Relaxed structures from a DFT study of these cases:
- solid Sn(C10H22Se2)Cl4 (C10H22Se2 has SMILES CCCC[Se]CC[Se]CCCC); molecular crystal, 2 formula units per primitive cell
- gaseous Sn(C10H22Se2)Cl4 (C10H22Se2 has SMILES CCCC[Se]CC[Se]CCCC); 2 formula units per primitive cell

They can include metastable forms, forms that only their symmetry keeps from distorting, and reference structures, such as a clean host or a free molecule. Many lattices were held, and may come from another functional.

The crystal (Sn(C10H22Se2)Cl4), relaxed in rev-vdW-DF2 with the lattice free:
{"group": "C2/c", "cell": {"a": 9.215, "b": 11.768, "c": 17.058, "beta": 102.11}, "sites": [["C", "8f", 0.0334, 0.2266, 0.7946], ["C", "8f", 0.1487, 0.4016, 0.9847], ["C", "8f", 0.1791, 0.4669, 0.3719], ["C", "8f", 0.2278, 0.4936, 0.4613], ["C", "8f", 0.241, 0.1325, 0.6571], ["Cl", "8f", 0.0548, 0.2069, 0.1522], ["Cl", "8f", 0.236, 0.4459, 0.6811], ["H", "8f", 0.0035, 0.3037, 0.6786], ["H", "8f", 0.0272, 0.41, 0.9656], ["H", "8f", 0.0595, 0.4455, 0.358], ["H", "8f", 0.1509, 0.0083, 0.0231], ["H", "8f", 0.1555, 0.2249, 0.8081], ["H", "8f", 0.1743, 0.388, 0.0501], ["H", "8f", 0.1827, 0.3247, 0.9563], ["H", "8f", 0.1914, 0.4569, 0.8362], ["H", "8f", 0.2071, 0.419, 0.4969], ["H", "8f", 0.2175, 0.35, 0.2788], ["H", "8f", 0.2464, 0.2107, 0.6225], ["Se", "8f", 0.0246, 0.1002, 0.642], ["Sn", "4e", 0, 0.0719, 0.25]]}

A free molecule (10 C, 4 Cl, 22 H, 2 Se and 1 Sn atoms), relaxed in rev-vdW-DF2:
39
pbc="F F F"
H -1.546 3.674 -5.336
H -3.118 2.842 -5.278
H -1.612 1.895 -5.304
H 1.633 -5.232 3.784
H 1.797 -5.201 2.011
H 3.244 -5.088 3.04
H -1.127 2.624 1.619
H -1.451 0.903 1.942
H 0.885 1.686 2.674
H 1.287 2.023 0.972
H -0.917 3.752 -0.923
H 0.592 2.766 -1.037
H 0.756 -0.861 3.802
H -0.687 -1.062 2.734
H -2.535 3.731 -2.996
H -2.596 1.962 -2.996
H 2.485 -2.84 3.883
H 2.645 -2.841 2.12
H -0.023 3.632 -3.273
H -0.091 1.867 -3.231
H 0.002 -3.259 3.645
H 0.167 -3.217 1.887
Cl 1.251 -3.11 -1.009
Cl -1.016 -1.084 -3.17
Cl 1.945 0.35 -1.759
Cl -1.861 -1.865 0.25
Se -1.425 1.322 -0.502
Se 1.375 -0.419 1.402
C -2.082 2.81 -4.911
C 2.192 -4.78 2.949
C -0.827 1.596 1.361
C 0.658 1.409 1.632
C -0.458 2.844 -1.346
C 0.373 -1.312 2.872
C -2.029 2.828 -3.384
C 2.053 -3.258 2.955
C -0.593 2.777 -2.862
C 0.595 -2.818 2.821
Sn 0.059 -1.046 -1.042
